Relaxed structures from a DFT study of these cases:
- (1,3-cyclohexadiene)(p-cymene)ruthenium adsorbed on a full inhibitor layer of acetylacetone (enol) (bound by Hacac → C5H7O2* + ½ H2; 2.5 per nm²) on bare Ru(0001)
- the reaction Ru(cymene)(chd) → C16H21Ru* + H* (by C-H scission; Ru(cymene)(chd) = (1,3-cyclohexadiene)(p-cymene)ruthenium) at a full inhibitor layer of acetylacetone (enol) (bound by Hacac → C5H7O2* + ½ H2; 2.5 per nm²) on bare Ru(0001)
- the reaction [C5H7O2]* + Ru(cymene)(chd) → [C5H7O2]Ru(cymene)* + chd (Ru(cymene)(chd) = (1,3-cyclohexadiene)(p-cymene)ruthenium) at a full inhibitor layer of acetylacetone (enol) (bound by Hacac → C5H7O2* + ½ H2; 2.5 per nm²) on bare Ru(0001)
- the reaction Ru(cymene)(chd) → Ru(cymene)* + chd* (Ru(cymene)(chd) = (1,3-cyclohexadiene)(p-cymene)ruthenium) at a full inhibitor layer of acetylacetone (enol) (bound by Hacac → C5H7O2* + ½ H2; 2.5 per nm²) on bare Ru(0001)
- (1,3-cyclohexadiene)(p-cymene)ruthenium adsorbed on a full inhibitor layer of acetylacetone (enol) (bound by Hacac → C5H7O2* + ½ H2; 2.5 per nm²), less one molecule per cell, on bare Ru(0001)
- the reaction Ru(cymene)(chd) → C16H21Ru* + H* (by C-H scission; Ru(cymene)(chd) = (1,3-cyclohexadiene)(p-cymene)ruthenium) at a full inhibitor layer of acetylacetone (enol) (bound by Hacac → C5H7O2* + ½ H2; 2.5 per nm²), less one molecule per cell, on bare Ru(0001)
- the reaction [C5H7O2]* + Ru(cymene)(chd) → [C5H7O2]Ru(cymene)* + chd (Ru(cymene)(chd) = (1,3-cyclohexadiene)(p-cymene)ruthenium) at a full inhibitor layer of acetylacetone (enol) (bound by Hacac → C5H7O2* + ½ H2; 2.5 per nm²), less one molecule per cell, on bare Ru(0001)

They can include metastable forms and reference structures, such as a clean host or a free molecule. Learned potentials proposed many of the starting structures, and made any amorphous part.

A slab (C36H50O8Ru101), relaxed in r2SCAN+rVV10 with the first 50 atoms held:
195
Lattice="13.485 0 0 -6.7425 11.6784 0 0 0 27.5" pbc="T T F"
Ru 0 1.557 6
Ru 2.697 1.557 6
Ru 5.394 1.557 6
Ru 8.091 1.557 6
Ru 10.788 1.557 6
Ru -1.349 3.893 6
Ru 1.348 3.893 6
Ru 4.045 3.893 6
Ru 6.742 3.893 6
Ru 9.439 3.893 6
Ru -2.697 6.229 6
Ru 0 6.229 6
Ru 2.697 6.229 6
Ru 5.394 6.229 6
Ru 8.091 6.229 6
Ru -4.046 8.564 6
Ru -1.349 8.564 6
Ru 1.348 8.564 6
Ru 4.045 8.564 6
Ru 6.742 8.564 6
Ru -5.394 10.9 6
Ru -2.697 10.9 6
Ru 0 10.9 6
Ru 2.697 10.9 6
Ru 5.394 10.9 6
Ru 1.348 0.779 8.126
Ru 4.045 0.779 8.126
Ru 6.742 0.779 8.126
Ru 9.439 0.779 8.126
Ru 12.136 0.779 8.126
Ru 0 3.114 8.126
Ru 2.697 3.114 8.126
Ru 5.394 3.114 8.126
Ru 8.091 3.114 8.126
Ru 10.788 3.114 8.126
Ru -1.349 5.45 8.126
Ru 1.348 5.45 8.126
Ru 4.045 5.45 8.126
Ru 6.742 5.45 8.126
Ru 9.439 5.45 8.126
Ru -2.697 7.786 8.126
Ru 0 7.786 8.126
Ru 2.697 7.786 8.126
Ru 5.394 7.786 8.126
Ru 8.091 7.786 8.126
Ru -4.046 10.121 8.126
Ru -1.349 10.121 8.126
Ru 1.348 10.121 8.126
Ru 4.045 10.121 8.126
Ru 6.742 10.121 8.126
Ru 2.682 1.553 10.24
Ru 5.399 1.561 10.236
Ru 1.361 3.894 10.249
Ru -2.707 6.226 10.25
Ru 2.709 6.22 10.247
Ru 5.397 6.228 10.24
Ru -1.347 8.565 10.249
Ru 1.351 8.572 10.246
Ru -2.698 10.886 10.238
Ru 0.013 10.91 10.236
Ru 2.715 10.904 10.225
Ru 0 1.552 10.251
Ru 8.103 1.553 10.259
Ru 10.786 1.551 10.255
Ru -1.343 3.893 10.254
Ru 4.034 3.899 10.25
Ru 6.75 3.896 10.258
Ru 9.442 3.897 10.258
Ru 0.011 6.216 10.26
Ru 8.094 6.24 10.262
Ru -4.053 8.554 10.252
Ru 4.043 8.558 10.269
Ru 6.743 8.565 10.279
Ru -5.401 10.905 10.264
Ru 5.381 10.902 10.252
Ru 1.309 0.797 12.336
Ru 4.041 0.787 12.271
Ru 6.704 0.784 12.277
Ru 12.137 0.773 12.284
Ru 2.735 3.047 12.329
Ru -0.011 3.106 12.275
Ru 5.409 3.118 12.251
Ru 8.092 3.116 12.32
Ru 10.844 3.104 12.281
Ru -1.329 5.434 12.275
Ru 6.749 5.428 12.279
Ru -2.656 7.78 12.29
Ru -0.008 7.78 12.254
Ru 2.672 7.812 12.302
Ru 5.371 7.778 12.321
Ru -4.025 10.121 12.285
Ru -1.345 10.13 12.26
Ru 1.303 10.104 12.315
Ru 4.059 10.135 12.286
Ru 6.685 10.142 12.314
Ru 9.476 5.427 12.355
Ru 1.311 5.458 12.358
Ru 8.067 7.81 12.407
Ru 9.49 0.81 12.473
Ru 4.097 5.391 12.451
H 4.002 0.761 14.129
C 3.639 1.868 14.178
H 6.635 10.618 14.331
O 6.74 0.669 14.377
C 4.837 5.889 14.439
O 2.568 7.599 14.409
O -2.799 7.745 14.392
C 8.195 9.048 14.429
O -4.122 9.814 14.445
C 0.731 10.078 14.435
C 1.01 11.476 14.425
O 1.418 1.074 14.47
C 9.362 1.731 14.464
O 8.268 2.641 14.509
C 3.498 5.414 14.535
C 9.759 5.559 14.527
C 1.022 5.763 14.534
C 2.342 6.283 14.454
C -3.889 6.975 14.458
O 5.055 7.295 14.511
H -3.374 9.101 14.535
C 9.089 0.331 14.565
H 7.465 2.025 14.571
H 6.9 5.16 14.562
C 8.314 7.638 14.57
H 4.108 7.665 14.584
H 4.424 2.405 14.713
H 11.015 3.147 14.65
H -0.306 9.841 14.689
H 0.25 6.474 14.818
C 2.388 1.834 14.892
H 3.328 4.427 14.938
H -2.73 5.271 14.858
H 1.456 9.408 14.886
H 0.911 4.775 14.97
H 8.965 4.984 14.995
H 7.486 7.109 15.015
C 7.027 9.794 14.981
H 3.102 11.361 14.996
C 5.943 5.129 15.108
H 11.325 1.518 15.236
C 10.56 2.286 15.161
H 5.681 4.075 15.202
H 6.211 9.118 15.22
H 0.202 1.632 15.422
H -0.983 7.995 15.779
H 7.353 10.341 15.873
C 2.213 2.583 16.099
H 6.126 5.543 16.109
H 5.626 0.103 16.181
O -0.1 2.171 16.21
H 10.284 2.621 16.169
H -3.432 10.894 16.374
H 3.075 3.056 16.548
C 0.996 2.744 16.696
C -0.958 7.876 16.855
H -3.049 7.449 17.088
H 7.883 0.278 17.209
H 1.099 8.574 17.185
C -1.5 11.491 17.153
C -2.822 10.999 17.265
H 0.193 4.484 17.594
C -2.108 7.519 17.634
C 0.189 8.193 17.637
H -4.882 9.449 17.621
H 1.179 0.166 17.682
C 0.755 3.591 17.889
C 7.456 0.497 18.19
Ru -1.414 9.498 18.15
H 7.457 1.585 18.317
H 1.69 3.907 18.347
C -0.677 11.627 18.301
H -1.844 5.511 18.364
C -3.339 10.561 18.512
H 6.714 10.828 18.487
C -5.741 11.188 18.536
H 0.147 3.054 18.619
C -4.75 10.019 18.55
C -1.955 6.527 18.771
H 8.111 0.074 18.952
C -0.033 8.104 19.05
H 1.11 0.108 19.445
H -2.871 6.507 19.367
C -1.196 11.181 19.54
C -0.751 6.906 19.642
H 7.48 8.617 19.603
H -0.057 6.06 19.745
H 0.748 8.521 19.684
C -5.024 9.08 19.717
C -2.519 10.665 19.663
H -4.271 8.292 19.768
H -0.555 11.197 20.414
H -2.871 10.321 20.626
H -1.077 7.155 20.656
H -5.027 9.616 20.669

A slab (C36H50O8Ru101), relaxed in r2SCAN+rVV10 with the first 50 atoms held:
195
Lattice="13.485 0 0 -6.7425 11.6784 0 0 0 27.5" pbc="T T F"
Ru 0 1.557 6
Ru 2.697 1.557 6
Ru 5.394 1.557 6
Ru 8.091 1.557 6
Ru 10.788 1.557 6
Ru -1.349 3.893 6
Ru 1.348 3.893 6
Ru 4.045 3.893 6
Ru 6.742 3.893 6
Ru 9.439 3.893 6
Ru -2.697 6.229 6
Ru 0 6.229 6
Ru 2.697 6.229 6
Ru 5.394 6.229 6
Ru 8.091 6.229 6
Ru -4.046 8.564 6
Ru -1.349 8.564 6
Ru 1.348 8.564 6
Ru 4.045 8.564 6
Ru 6.742 8.564 6
Ru -5.394 10.9 6
Ru -2.697 10.9 6
Ru 0 10.9 6
Ru 2.697 10.9 6
Ru 5.394 10.9 6
Ru 1.348 0.779 8.126
Ru 4.045 0.779 8.126
Ru 6.742 0.779 8.126
Ru 9.439 0.779 8.126
Ru 12.136 0.779 8.126
Ru 0 3.114 8.126
Ru 2.697 3.114 8.126
Ru 5.394 3.114 8.126
Ru 8.091 3.114 8.126
Ru 10.788 3.114 8.126
Ru -1.349 5.45 8.126
Ru 1.348 5.45 8.126
Ru 4.045 5.45 8.126
Ru 6.742 5.45 8.126
Ru 9.439 5.45 8.126
Ru -2.697 7.786 8.126
Ru 0 7.786 8.126
Ru 2.697 7.786 8.126
Ru 5.394 7.786 8.126
Ru 8.091 7.786 8.126
Ru -4.046 10.121 8.126
Ru -1.349 10.121 8.126
Ru 1.348 10.121 8.126
Ru 4.045 10.121 8.126
Ru 6.742 10.121 8.126
Ru 2.682 1.555 10.239
Ru 5.398 1.561 10.236
Ru 1.359 3.894 10.248
Ru 2.709 6.22 10.247
Ru 5.397 6.227 10.239
Ru -1.347 8.566 10.249
Ru 1.351 8.572 10.247
Ru -2.699 10.888 10.238
Ru 0.013 10.91 10.236
Ru 2.715 10.904 10.225
Ru 0 1.553 10.251
Ru 8.103 1.553 10.259
Ru 10.785 1.551 10.254
Ru -1.343 3.893 10.254
Ru 4.034 3.899 10.251
Ru 6.75 3.897 10.257
Ru 9.442 3.898 10.258
Ru -2.707 6.226 10.25
Ru 0.011 6.217 10.26
Ru 8.093 6.241 10.261
Ru -4.052 8.554 10.254
Ru 4.043 8.558 10.27
Ru 6.744 8.565 10.279
Ru -5.402 10.905 10.261
Ru 5.381 10.902 10.252
Ru 5.411 3.121 12.25
Ru 1.31 0.792 12.333
Ru 4.041 0.787 12.271
Ru 6.704 0.784 12.278
Ru 12.139 0.771 12.282
Ru 2.735 3.045 12.331
Ru -0.01 3.105 12.274
Ru 8.091 3.117 12.319
Ru 10.845 3.105 12.281
Ru -1.328 5.434 12.274
Ru 6.75 5.43 12.279
Ru -2.656 7.781 12.29
Ru -0.007 7.781 12.255
Ru 2.671 7.811 12.303
Ru 5.373 7.778 12.322
Ru -4.026 10.121 12.284
Ru -1.347 10.131 12.259
Ru 1.303 10.106 12.315
Ru 4.061 10.134 12.286
Ru 6.683 10.142 12.309
Ru 4.097 5.391 12.45
Ru 9.477 5.428 12.354
Ru 1.311 5.456 12.36
Ru 8.066 7.817 12.417
Ru 9.49 0.81 12.468
H 4.003 0.794 14.125
C 3.613 1.894 14.172
O 6.749 0.67 14.379
C 4.835 5.884 14.441
O 2.564 7.592 14.407
O -2.791 7.74 14.392
C 8.195 9.036 14.433
O -4.124 9.81 14.444
C 0.755 10.084 14.441
H 6.655 10.614 14.385
C 1.024 11.482 14.427
O 1.426 1.022 14.465
C 9.366 1.745 14.459
O 8.267 2.647 14.505
C 3.495 5.409 14.534
C 9.77 5.553 14.524
C 1.02 5.755 14.539
C 2.338 6.277 14.455
C -3.879 6.97 14.459
O 5.052 7.289 14.514
H -3.374 9.105 14.535
C 9.102 0.344 14.564
H 7.467 2.025 14.569
H 11.016 3.169 14.616
H 6.9 5.16 14.57
C 8.323 7.628 14.576
H 4.106 7.659 14.586
H 4.386 2.442 14.715
H -0.279 9.839 14.702
H 0.247 6.464 14.823
C 2.366 1.818 14.891
H 3.326 4.419 14.931
H -2.717 5.266 14.852
H 1.489 9.42 14.885
H 0.912 4.766 14.976
H 8.977 4.977 14.993
H 7.498 7.095 15.025
C 7.033 9.775 15.013
H 3.119 11.379 14.996
C 10.566 2.313 15.142
C 5.94 5.121 15.111
H 11.335 1.552 15.229
H 5.68 4.065 15.193
H 6.211 9.098 15.227
H 0.239 1.411 15.478
H -0.969 8.031 15.765
H 7.364 10.278 15.929
H 5.494 0.115 16.126
C 2.162 2.544 16.105
H 10.29 2.667 16.144
H 6.115 5.524 16.117
O -0.089 1.889 16.298
H -3.525 10.832 16.426
H 2.99 3.087 16.537
C 0.958 2.569 16.751
C -0.92 7.92 16.841
H 7.8 0.366 17.087
H -2.994 7.443 17.11
H 1.123 8.672 17.129
C -1.587 11.509 17.117
C -2.886 10.973 17.291
C -2.048 7.54 17.641
C 0.232 8.271 17.6
H 1.095 0.057 17.831
H -0.074 4.107 17.774
H -4.88 9.364 17.754
C 0.688 3.35 17.982
C 7.375 0.625 18.058
H 7.32 1.718 18.113
Ru -1.394 9.536 18.139
C 6.017 0.016 18.23
H 1.585 3.845 18.345
H -1.755 5.542 18.387
C -3.339 10.54 18.565
C -4.726 9.948 18.671
H 6.709 10.678 18.691
C -5.76 11.078 18.694
H 8.062 0.288 18.836
H 0.287 2.696 18.76
C -1.857 6.562 18.784
C 0.039 8.178 19.017
H -2.755 6.547 19.407
C -1.179 11.25 19.495
H 1.107 0.006 19.596
C -0.63 6.956 19.616
H 0.822 8.615 19.635
H 0.087 6.124 19.675
C -2.478 10.69 19.679
H 7.607 8.508 19.791
H -4.127 8.256 19.887
C -4.912 9.012 19.858
H -0.506 11.306 20.343
H -0.92 7.179 20.646
H -2.778 10.349 20.66
H -4.898 9.561 20.802

A slab (C36H50O8Ru101), relaxed in r2SCAN+rVV10 with the first 50 atoms held:
195
Lattice="13.485 0 0 -6.7425 11.6784 0 0 0 27.5" pbc="T T F"
Ru 0 1.557 6
Ru 2.697 1.557 6
Ru 5.394 1.557 6
Ru 8.091 1.557 6
Ru 10.788 1.557 6
Ru -1.349 3.893 6
Ru 1.348 3.893 6
Ru 4.045 3.893 6
Ru 6.742 3.893 6
Ru 9.439 3.893 6
Ru -2.697 6.229 6
Ru 0 6.229 6
Ru 2.697 6.229 6
Ru 5.394 6.229 6
Ru 8.091 6.229 6
Ru -4.046 8.564 6
Ru -1.349 8.564 6
Ru 1.348 8.564 6
Ru 4.045 8.564 6
Ru 6.742 8.564 6
Ru -5.394 10.9 6
Ru -2.697 10.9 6
Ru 0 10.9 6
Ru 2.697 10.9 6
Ru 5.394 10.9 6
Ru 1.348 0.779 8.126
Ru 4.045 0.779 8.126
Ru 6.742 0.779 8.126
Ru 9.439 0.779 8.126
Ru 12.136 0.779 8.126
Ru 0 3.114 8.126
Ru 2.697 3.114 8.126
Ru 5.394 3.114 8.126
Ru 8.091 3.114 8.126
Ru 10.788 3.114 8.126
Ru -1.349 5.45 8.126
Ru 1.348 5.45 8.126
Ru 4.045 5.45 8.126
Ru 6.742 5.45 8.126
Ru 9.439 5.45 8.126
Ru -2.697 7.786 8.126
Ru 0 7.786 8.126
Ru 2.697 7.786 8.126
Ru 5.394 7.786 8.126
Ru 8.091 7.786 8.126
Ru -4.046 10.121 8.126
Ru -1.349 10.121 8.126
Ru 1.348 10.121 8.126
Ru 4.045 10.121 8.126
Ru 6.742 10.121 8.126
Ru -0.003 1.543 10.249
Ru 2.684 1.586 10.232
Ru 5.41 1.564 10.233
Ru -1.365 3.892 10.229
Ru 1.376 3.907 10.246
Ru 4.036 3.902 10.249
Ru -2.714 6.228 10.246
Ru 5.398 6.224 10.244
Ru 1.337 8.558 10.235
Ru -5.404 10.889 10.245
Ru -2.693 10.896 10.233
Ru 2.702 10.907 10.221
Ru 8.107 1.557 10.263
Ru 10.793 1.561 10.27
Ru 6.75 3.894 10.251
Ru 9.445 3.889 10.257
Ru 0.011 6.23 10.255
Ru 2.714 6.217 10.25
Ru 8.092 6.241 10.265
Ru -4.047 8.552 10.256
Ru -1.346 8.578 10.264
Ru 4.043 8.557 10.267
Ru 6.747 8.557 10.282
Ru -0.014 10.903 10.256
Ru 5.394 10.892 10.262
Ru 4.018 0.796 12.215
Ru 1.361 0.74 12.283
Ru 9.438 0.746 12.345
Ru 12.145 0.744 12.347
Ru 6.771 0.806 12.323
Ru -0.014 3.118 12.25
Ru 5.439 3.111 12.262
Ru 8.102 3.121 12.28
Ru 6.751 5.409 12.283
Ru -1.34 5.464 12.251
Ru -2.662 7.758 12.298
Ru -0.011 7.812 12.27
Ru 2.66 7.81 12.286
Ru 5.375 7.777 12.324
Ru 1.348 10.127 12.281
Ru 4.051 10.125 12.279
Ru 6.72 10.118 12.289
Ru -4.044 10.164 12.264
Ru 2.745 3.032 12.373
Ru 10.861 3.114 12.363
Ru 9.452 5.399 12.367
Ru 1.304 5.484 12.356
Ru 8.08 7.845 12.433
Ru -1.389 10.166 12.361
Ru 4.083 5.394 12.468
H -0.051 3.194 14.041
H -1.705 10.632 14.059
C 2.239 11.065 14.124
C 3.052 2.015 14.222
C -1.235 3.191 14.167
H 1.438 10.226 14.151
O 7.184 0.918 14.426
H 0.945 1.298 14.395
C 2.261 6.376 14.44
O -2.785 7.478 14.401
O 2.498 7.688 14.395
O 12.107 0.854 14.522
H 5.191 2.099 14.466
C 3.401 5.486 14.544
C 0.936 5.862 14.511
C 4.747 5.941 14.462
C 9.559 6.766 14.454
O 4.993 7.343 14.512
Ru -3.273 11.501 14.531
H 6.767 5.13 14.617
C 9.606 5.352 14.552
C 8.316 7.494 14.576
H 4.059 7.736 14.575
C 8.303 8.904 14.622
H 3.126 10.679 14.639
H -1.338 4.118 14.738
H -3.25 8.76 14.742
H 7.04 10.641 14.719
C 8.392 0.538 14.765
C 1.942 1.317 14.847
H 0.159 6.584 14.76
H 10.548 4.951 14.9
O -3.965 9.525 14.896
C 4.265 1.809 14.969
C 12.112 2.035 15.039
H 3.22 4.501 14.956
H 0.827 4.895 14.994
H 8.737 4.859 14.978
H 7.448 6.977 14.957
H 6.223 9.083 15.036
C 5.81 5.163 15.159
C 7.141 9.648 15.175
H 7.083 2.282 15.282
H 5.491 4.132 15.265
H -0.533 8.36 15.81
C 9.017 1.166 15.89
H 5.394 11.61 15.87
O 7.402 2.873 16.027
C 2.207 0.641 16.068
H 6.005 5.579 16.156
H 7.304 9.799 16.248
H 9.914 0.721 16.288
H -0.497 10.755 16.328
C 4.35 1.84 16.478
C 12.152 2.186 16.459
C 8.502 2.276 16.488
H -5.311 11.664 16.451
H 1.104 10.052 16.552
H 5.194 1.21 16.779
H 4.601 2.852 16.826
H -1.283 3.186 16.869
H -2.064 6.447 16.872
C -0.489 8.644 16.872
C 0.082 10.053 16.935
O 5.447 11.542 16.867
C 3.047 1.343 17.11
H 1.442 7.695 17.11
C 12.238 1.121 17.309
C -2.577 7.3 17.306
H 9.526 3.917 17.36
C -1.908 8.527 17.394
H 2.465 2.183 17.514
H 0.094 6.636 17.528
H 9.087 6.208 17.582
C 0.456 7.664 17.577
C 9.085 2.964 17.668
C -3.897 7.165 17.699
H 6.825 7.779 17.755
H 3.248 0.675 17.949
C -2.617 9.601 17.924
H 0.119 10.426 17.964
H -2.138 10.569 18.01
H 9.857 2.362 18.14
C -4.611 8.25 18.217
C -3.943 9.463 18.331
H 8.297 3.19 18.39
H 0.562 7.934 18.632
C 7.434 8.092 18.609
H -4.471 10.324 18.733
C 12.402 1.229 18.779
H 7.015 9.026 18.986
H -0.148 0.748 19.082
H -1.07 2.267 19.103
H 11.593 0.698 19.287
H 7.313 7.33 19.383

A slab (C30H42O8Ru101), relaxed in r2SCAN+rVV10 with the first 50 atoms held:
181
Lattice="13.485 0 0 -6.7425 11.6784 0 0 0 27.5" pbc="T T F"
Ru 0 1.557 6
Ru 2.697 1.557 6
Ru 5.394 1.557 6
Ru 8.091 1.557 6
Ru 10.788 1.557 6
Ru -1.349 3.893 6
Ru 1.348 3.893 6
Ru 4.045 3.893 6
Ru 6.742 3.893 6
Ru 9.439 3.893 6
Ru -2.697 6.229 6
Ru 0 6.229 6
Ru 2.697 6.229 6
Ru 5.394 6.229 6
Ru 8.091 6.229 6
Ru -4.046 8.564 6
Ru -1.349 8.564 6
Ru 1.348 8.564 6
Ru 4.045 8.564 6
Ru 6.742 8.564 6
Ru -5.394 10.9 6
Ru -2.697 10.9 6
Ru 0 10.9 6
Ru 2.697 10.9 6
Ru 5.394 10.9 6
Ru 1.348 0.779 8.126
Ru 4.045 0.779 8.126
Ru 6.742 0.779 8.126
Ru 9.439 0.779 8.126
Ru 12.136 0.779 8.126
Ru 0 3.114 8.126
Ru 2.697 3.114 8.126
Ru 5.394 3.114 8.126
Ru 8.091 3.114 8.126
Ru 10.788 3.114 8.126
Ru -1.349 5.45 8.126
Ru 1.348 5.45 8.126
Ru 4.045 5.45 8.126
Ru 6.742 5.45 8.126
Ru 9.439 5.45 8.126
Ru -2.697 7.786 8.126
Ru 0 7.786 8.126
Ru 2.697 7.786 8.126
Ru 5.394 7.786 8.126
Ru 8.091 7.786 8.126
Ru -4.046 10.121 8.126
Ru -1.349 10.121 8.126
Ru 1.348 10.121 8.126
Ru 4.045 10.121 8.126
Ru 6.742 10.121 8.126
Ru 2.683 1.557 10.238
Ru 5.398 1.56 10.238
Ru 10.786 1.55 10.25
Ru 4.033 3.9 10.249
Ru 2.709 6.218 10.244
Ru 5.397 6.231 10.242
Ru -1.35 8.564 10.247
Ru 1.345 8.575 10.241
Ru -2.701 10.889 10.241
Ru 0.012 10.911 10.237
Ru 2.713 10.903 10.229
Ru 0 1.555 10.252
Ru 8.102 1.551 10.261
Ru -1.341 3.893 10.253
Ru 1.359 3.898 10.254
Ru 6.751 3.895 10.258
Ru 9.441 3.898 10.255
Ru -2.708 6.228 10.253
Ru 0.013 6.215 10.263
Ru 8.093 6.241 10.261
Ru -4.053 8.553 10.258
Ru 4.047 8.561 10.271
Ru 6.741 8.562 10.273
Ru -5.401 10.902 10.255
Ru 5.379 10.902 10.25
Ru 5.409 3.117 12.247
Ru 1.302 0.784 12.33
Ru 4.037 0.79 12.273
Ru 6.7 0.781 12.286
Ru 12.142 0.765 12.282
Ru 2.731 3.046 12.333
Ru -0.012 3.104 12.276
Ru 8.094 3.111 12.319
Ru 10.844 3.104 12.276
Ru -1.325 5.434 12.274
Ru 6.754 5.43 12.282
Ru -2.651 7.777 12.3
Ru -0.011 7.785 12.251
Ru 2.663 7.816 12.273
Ru 5.367 7.789 12.341
Ru -4.027 10.12 12.291
Ru -1.35 10.13 12.256
Ru 1.3 10.1 12.319
Ru 4.074 10.125 12.301
Ru 6.686 10.137 12.281
Ru 4.097 5.392 12.445
Ru 9.483 5.422 12.351
Ru 1.317 5.46 12.4
Ru 8.064 7.841 12.439
Ru 9.49 0.813 12.459
H 3.98 0.792 14.125
C 3.589 1.892 14.179
O 6.743 0.656 14.397
H 6.93 5.093 14.394
C 4.869 5.89 14.424
C 2.341 6.15 14.447
O -2.749 7.714 14.422
C 8.21 8.994 14.42
C 1.016 11.47 14.433
C 9.1 0.324 14.543
O 1.403 1.019 14.466
C 9.377 1.723 14.456
O 8.279 2.629 14.514
C 3.541 5.363 14.542
C 9.804 5.523 14.52
C -3.837 6.942 14.469
O 5.072 7.272 14.474
O 2.529 7.53 14.452
H -3.357 9.097 14.547
O -4.108 9.79 14.458
C 0.76 10.067 14.453
H 7.478 2.008 14.574
C 1.022 5.674 14.589
C 8.357 7.586 14.567
H 3.513 7.687 14.607
H 4.362 2.437 14.725
H 11.026 3.139 14.66
H -0.268 9.798 14.709
H -2.684 5.222 14.833
H 6.065 9.387 14.839
H 7.069 10.777 14.767
C 2.343 1.81 14.896
H 3.413 4.361 14.922
H 0.269 6.4 14.886
H 1.51 9.43 14.91
H 3.126 11.343 14.933
H 0.899 4.677 14.999
H 9.009 4.947 14.985
C 6.003 5.096 15.007
H 7.534 7.051 15.024
C 7.109 9.742 15.117
H 11.348 1.503 15.219
C 10.578 2.27 15.16
H 5.733 4.049 15.151
H 0.272 1.243 15.577
H 6.29 5.538 15.97
C 2.134 2.509 16.129
H 10.299 2.587 16.174
H 7.342 9.796 16.186
Ru 5.323 8.388 16.266
O -0.037 1.642 16.448
H 2.936 3.109 16.533
C 0.974 2.413 16.843
H 2.203 10.414 16.958
H 2.527 7.919 17.125
H 8.248 6.413 17.206
H 3.555 11.507 17.302
H 4.087 6.013 17.419
C 3.536 8.109 17.476
C 3.036 10.606 17.634
C 4.435 7.014 17.662
C 3.968 9.439 17.707
H -0.099 3.869 17.947
H 6.216 5.122 18.007
C 0.712 3.152 18.104
C 5.334 9.616 18.057
H 5.73 10.625 18.118
C 5.761 7.176 18.16
C 8.082 6.142 18.25
C 6.209 8.512 18.275
H 1.595 3.69 18.439
H 8.608 5.206 18.448
H 7.244 8.714 18.525
C 6.596 5.987 18.564
H 2.621 10.81 18.627
H 0.386 2.462 18.886
H 8.541 6.911 18.876
C 6.383 5.699 20.056
H 5.326 5.55 20.284
H 6.93 4.803 20.356
H 6.742 6.536 20.659
